Relaxed structures: La4InCl5

In La4InCl5, one Cl atom in 20 (site 2 of 3) was replaced by S or Se. All runs used one cell of 40 atoms, in which the atoms and the lattice relaxed.

La4InCl5 (P-1), relaxed in r2SCAN:
{"group": "P-1", "cell": {"a": 4.078, "b": 9.048, "c": 9.393, "alpha": 106.83, "beta": 102.43, "gamma": 90.01}, "sites": [["Cl", "1c", 0, 0.5, 0], ["Cl", "2i", 0.3177, 0.6886, 0.6354], ["Cl", "2i", 0.3464, 0.183, 0.6935], ["In", "1a", 0, 0, 0], ["La", "2i", 0.1776, 0.071, 0.3546], ["La", "2i", 0.4815, 0.7325, 0.9627]]}

La4InCl5 (P-1), relaxed in PBEsol:
{"group": "P-1", "cell": {"a": 3.967, "b": 9.021, "c": 9.241, "alpha": 106.58, "beta": 102.26, "gamma": 90.01}, "sites": [["Cl", "1c", 0, 0.5, 0], ["Cl", "2i", 0.3184, 0.6908, 0.637], ["Cl", "2i", 0.346, 0.1811, 0.6931], ["In", "1a", 0, 0, 0], ["La", "2i", 0.1783, 0.0709, 0.3555], ["La", "2i", 0.4821, 0.73, 0.9639]]}

La4InCl5 (P-1), relaxed in HSE06:
{"group": "P-1", "cell": {"a": 4.033, "b": 9.249, "c": 9.383, "alpha": 101.83, "beta": 102.24, "gamma": 90.0}, "sites": [["Cl", "1c", 0, 0.5, 0], ["Cl", "2i", 0.333, 0.6996, 0.6657], ["Cl", "2i", 0.3371, 0.1716, 0.6756], ["In", "1a", 0, 0, 0], ["La", "2i", 0.1746, 0.071, 0.3479], ["La", "2i", 0.4942, 0.7436, 0.9885]]}

La4InCl5 (P-1), relaxed in HISS:
{"group": "P-1", "cell": {"a": 4.054, "b": 9.192, "c": 9.4, "alpha": 102.08, "beta": 102.27, "gamma": 90.01}, "sites": [["Cl", "1c", 0, 0.5, 0], ["Cl", "2i", 0.3329, 0.6978, 0.6653], ["Cl", "2i", 0.337, 0.17, 0.6752], ["In", "1a", 0, 0, 0], ["La", "2i", 0.174, 0.0728, 0.3468], ["La", "2i", 0.4945, 0.7435, 0.989]]}

S substituting for Cl (site 2 of 3) in La4InCl5 (P-1), 1 in 20, relaxed in r2SCAN:
40
Lattice="-9.2468 6.3387 0.2796 -6.829 -2.1096 -8.2157 -2.4167 -8.4536 8.501" pbc="T T T"
Cl -10.087 -0.027 -6.437
La -7.194 -0.053 -5.924
La -16.475 2.049 -5.675
Cl -13.593 1.979 -5.21
Cl -8.01 -2.211 -3.933
Cl -17.25 -0.04 -3.612
Cl -11.814 0.036 -2.366
Cl -11.814 4.354 -2.317
Cl -11.793 -4.37 -2.24
La -8.816 0.028 -2.036
La -8.856 -4.266 -1.897
Cl -5.932 0.025 -1.461
Cl -5.915 -4.164 -1.005
Cl -15.177 -2.192 -0.721
La -3.118 0.144 -0.508
La -12.205 -2.098 -0.418
La -12.18 2.172 -0.389
La -12.308 -6.549 -0.218
In -9.234 -2.072 0.229
In -9.175 2.15 0.207
In -9.275 6.275 0.318
In -9.21 -6.361 0.369
La -6.053 2.099 0.807
La -6.251 -1.754 0.901
La -6.215 -6.334 1.067
La -15.516 -4.558 1.193
Cl -3.342 -2.15 1.486
S -12.595 0.024 1.455
Cl -12.569 -4.199 1.67
La -9.819 0.044 2.426
La -9.623 -4.159 2.499
Cl -6.614 -8.612 2.824
Cl -6.661 -4.054 2.807
Cl -6.845 0.147 2.966
Cl -10.48 -6.279 4.471
Cl -10.503 -2.043 4.504
Cl -4.919 -6.362 5.862
La -2.039 -6.365 6.342
La -11.286 -4.193 6.476
Cl -8.338 -4.212 7.068

S substituting for Cl (site 2 of 3) in La4InCl5 (P-1), 1 in 20, relaxed in PBEsol:
40
Lattice="-9.0767 6.0654 0.0084 -6.9656 -2.0282 -8.6974 -2.1225 -8.0976 8.7071" pbc="T T T"
Cl -10.233 -0.027 -7.106
La -7.411 -0.058 -6.382
La -16.476 1.985 -6.377
Cl -13.623 1.931 -5.953
Cl -8.005 -2.08 -4.298
Cl -17.065 -0.035 -4.288
Cl -11.473 -4.183 -2.664
Cl -11.486 4.158 -2.709
Cl -11.562 0.009 -2.599
La -8.644 0.009 -2.307
La -8.629 -4.092 -2.223
Cl -5.805 0.043 -1.571
Cl -5.805 -4.044 -1.261
Cl -14.898 -2.058 -1.3
La -12.034 -2.134 -0.678
La -12.013 2.152 -0.68
La -12.108 -6.193 -0.621
La -3.048 0.083 -0.638
In -9.064 -2.005 -0.019
In -9.024 2.079 -0.04
In -9.096 6.014 0.017
In -9.084 -6.12 0.063
La -6.002 2.03 0.639
La -15.183 -4.274 0.675
La -6.106 -1.784 0.689
La -6.107 -6.109 0.824
S -12.374 0.017 1.139
Cl -12.362 -4.098 1.473
Cl -3.289 -1.992 1.495
La -9.706 0.035 2.204
La -9.524 -4.023 2.273
Cl -6.622 -3.94 2.624
Cl -6.623 -8.235 2.658
Cl -6.758 0.112 2.701
Cl -10.145 -6.065 4.327
Cl -10.118 -1.978 4.336
Cl -4.535 -6.082 5.996
La -10.742 -4.02 6.367
La -1.695 -6.092 6.458
Cl -7.896 -4.08 7.127

S substituting for Cl (site 2 of 3) in La4InCl5 (P-1), 1 in 20, relaxed in HSE06:
40
Lattice="-9.2787 6.2165 -0.101 -7.204 -2.0568 -8.9285 -2.0544 -8.2751 8.8357" pbc="T T T"
Cl -10.546 -0.002 -7.267
La -7.704 -0.03 -6.667
La -16.98 2.024 -6.733
Cl -14.135 1.971 -6.136
Cl -8.221 -2.124 -4.495
Cl -11.702 0.039 -2.898
Cl -11.704 -4.255 -2.774
Cl -11.716 4.265 -2.823
La -8.688 0.032 -2.404
La -8.787 -4.149 -2.314
Cl -5.855 0.006 -1.694
Cl -15.142 -2.148 -1.345
Cl -5.832 -4.048 -1.23
La -12.17 -2.041 -0.936
La -12.131 2.114 -0.914
La -12.304 -6.393 -0.731
La -3.102 0.172 -0.636
In -9.241 -2.009 -0.138
In -9.168 2.119 -0.136
In -9.314 6.118 -0.081
In -9.235 -6.2 -0.04
La -15.603 -4.481 0.581
La -6.063 2.065 0.585
La -6.314 -1.671 0.694
La -6.281 -6.203 0.801
S -12.692 0.035 0.933
Cl -12.689 -4.082 1.136
Cl -3.429 -2.118 1.307
La -9.747 -4.064 2.128
La -9.976 0.039 2.073
Cl -6.76 -8.422 2.581
Cl -6.797 -3.98 2.563
Cl -7.005 0.169 2.736
Cl -10.278 -6.156 4.266
Cl -10.355 -2.007 4.296
Cl -1.082 -4.177 4.466
Cl -4.443 -6.22 6.082
La -10.827 -4.113 6.41
La -1.595 -6.227 6.649
Cl -7.925 -4.101 7.157

Se substituting for Cl (site 2 of 3) in La4InCl5 (P-1), 1 in 20, relaxed in r2SCAN:
40
Lattice="-9.2569 6.2214 0.2952 -6.8392 -2.0959 -8.3065 -2.4554 -8.3297 8.6047" pbc="T T T"
Cl -10.117 -0.105 -6.528
La -7.237 -0.089 -5.985
La -16.505 2.001 -5.648
Cl -13.598 1.903 -5.273
Cl -8.02 -2.161 -3.915
Cl -17.188 -0.104 -3.583
Cl -11.769 4.264 -2.433
Cl -11.854 0.149 -2.297
Cl -11.858 -4.319 -2.212
La -8.861 0.054 -2.035
La -8.912 -4.24 -1.917
Cl -5.981 0.054 -1.498
Cl -5.958 -4.215 -1.062
Cl -15.211 -2.218 -0.708
La -3.193 0.011 -0.512
La -12.222 -2.017 -0.426
La -12.254 2.337 -0.281
La -12.38 -6.545 -0.226
In -9.247 -2.036 0.223
In -9.192 2.191 0.243
In -9.299 -6.348 0.346
In -9.317 6.121 0.326
La -6.187 -1.822 0.823
La -6.067 2.042 0.796
La -6.308 -6.276 1.069
La -15.588 -4.551 1.212
Cl -12.631 -4.161 1.626
Se -12.625 0.054 1.678
Cl -3.333 -2.064 1.751
La -9.675 -4.138 2.488
La -9.686 0.043 2.492
Cl -6.741 -4.031 2.834
Cl -6.7 -8.529 2.85
Cl -6.744 0.079 2.95
Cl -10.574 -6.201 4.493
Cl -10.424 -2.042 4.549
Cl -4.993 -6.345 5.928
La -2.119 -6.311 6.366
La -11.331 -4.134 6.517
Cl -8.384 -4.165 7.141

Se substituting for Cl (site 2 of 3) in La4InCl5 (P-1), 1 in 20, relaxed in PBEsol:
40
Lattice="-9.1049 6.0616 0.0263 -6.9727 -2.0312 -8.6739 -2.1492 -8.0966 8.6998" pbc="T T T"
Cl -10.26 -0.036 -7.097
La -7.439 -0.06 -6.368
La -16.513 1.984 -6.336
Cl -13.654 1.917 -5.932
Cl -8.031 -2.078 -4.279
Cl -17.042 -0.033 -4.228
Cl -11.52 4.148 -2.702
Cl -11.519 -4.176 -2.646
Cl -11.602 0.018 -2.547
La -8.677 0.009 -2.287
La -8.669 -4.092 -2.21
Cl -5.829 0.035 -1.577
Cl -5.824 -4.065 -1.27
Cl -14.952 -2.061 -1.261
La -12.067 -2.139 -0.657
La -12.175 -6.205 -0.62
La -3.066 0.071 -0.649
La -12.052 2.182 -0.644
In -9.092 -2.001 0
In -9.056 2.077 -0.018
In -9.135 6.014 0.026
In -9.159 -6.128 0.062
La -6.021 2.023 0.627
La -15.254 -4.282 0.697
La -6.108 -1.811 0.673
La -6.195 -6.099 0.825
Se -12.422 0.018 1.349
Cl -12.419 -4.11 1.476
Cl -3.294 -1.968 1.515
La -9.573 -4.03 2.281
La -9.589 0.034 2.269
Cl -6.681 -3.938 2.636
Cl -6.68 -8.24 2.656
Cl -6.68 0.096 2.711
Cl -10.219 -6.069 4.33
Cl -10.101 -1.988 4.364
Cl -4.574 -6.089 5.979
La -1.735 -6.092 6.433
La -10.806 -4.024 6.373
Cl -7.958 -4.075 7.117

Se substituting for Cl (site 2 of 3) in La4InCl5 (P-1), 1 in 20, relaxed in HSE06:
40
Lattice="-9.2655 6.1549 -0.1228 -7.2441 -2.0749 -9.0091 -2.0576 -8.2367 8.8828" pbc="T T T"
Cl -10.603 -0.092 -7.387
La -7.77 -4.171 -6.668
La -7.771 -0.07 -6.721
Cl -14.15 1.892 -6.271
Cl -17.487 -0.089 -4.61
Cl -8.248 -2.116 -4.508
Cl -11.641 4.207 -2.968
Cl -11.737 -4.252 -2.764
Cl -11.72 0.14 -2.849
La -8.725 0.035 -2.424
La -8.807 -4.178 -2.348
Cl -5.898 0.041 -1.754
Cl -15.138 -2.194 -1.384
Cl -5.879 -4.165 -1.321
La -12.16 -1.986 -0.978
La -12.353 -6.475 -0.795
La -12.204 2.304 -0.842
La -3.173 0.025 -0.663
In -9.232 -2.024 -0.172
In -9.187 2.146 -0.154
In -9.311 -6.257 -0.094
In -9.332 6.061 -0.108
La -15.661 -4.498 0.516
La -6.088 2.006 0.537
La -6.216 -1.793 0.558
La -6.364 -6.207 0.773
Cl -12.719 -4.113 1.027
Se -12.698 0.052 1.102
Cl -3.401 -2.048 1.576
La -9.783 -4.103 2.078
La -9.804 0.024 2.084
Cl -6.867 -4.007 2.539
Cl -6.838 -8.426 2.552
Cl -6.877 0.077 2.649
Cl -10.343 -6.155 4.245
Cl -10.263 -2.034 4.271
Cl -4.488 -6.267 6.082
La -10.829 -4.101 6.401
La -1.66 -6.225 6.638
Cl -7.92 -4.099 7.174

Se substituting for Cl (site 2 of 3) in La4InCl5 (P-1), 1 in 20, relaxed in HISS:
40
Lattice="-9.2667 6.1617 -0.108 -7.233 -2.0814 -8.9646 -2.0762 -8.2511 8.8525" pbc="T T T"
Cl -10.583 -0.103 -7.34
La -7.755 -0.074 -6.677
La -7.764 -4.182 -6.63
Cl -14.147 1.879 -6.21
Cl -17.489 -0.097 -4.568
Cl -8.238 -2.126 -4.478
Cl -11.638 4.218 -2.951
Cl -11.729 0.147 -2.836
Cl -11.748 -4.266 -2.738
La -8.733 0.032 -2.411
La -8.807 -4.188 -2.324
Cl -5.907 0.043 -1.742
Cl -5.888 -4.182 -1.293
Cl -15.144 -2.21 -1.339
La -12.162 -1.989 -0.972
La -12.361 -6.484 -0.777
La -12.208 2.308 -0.835
La -3.173 0.019 -0.664
In -9.238 -2.026 -0.16
In -9.317 -6.273 -0.078
In -9.189 2.144 -0.142
In -9.332 6.068 -0.092
La -15.665 -4.52 0.55
La -6.221 -1.801 0.568
La -6.088 2.014 0.551
La -6.374 -6.226 0.798
Cl -12.723 -4.111 1.027
Se -12.708 0.05 1.106
Cl -3.402 -2.058 1.576
La -9.793 -4.112 2.083
La -9.811 0.021 2.093
Cl -6.87 -4.011 2.542
Cl -6.839 -8.454 2.566
Cl -6.887 0.076 2.656
Cl -10.361 -6.167 4.243
Cl -10.277 -2.039 4.269
Cl -4.5 -6.279 6.064
La -10.84 -4.112 6.392
La -1.667 -6.237 6.616
Cl -7.941 -4.105 7.151
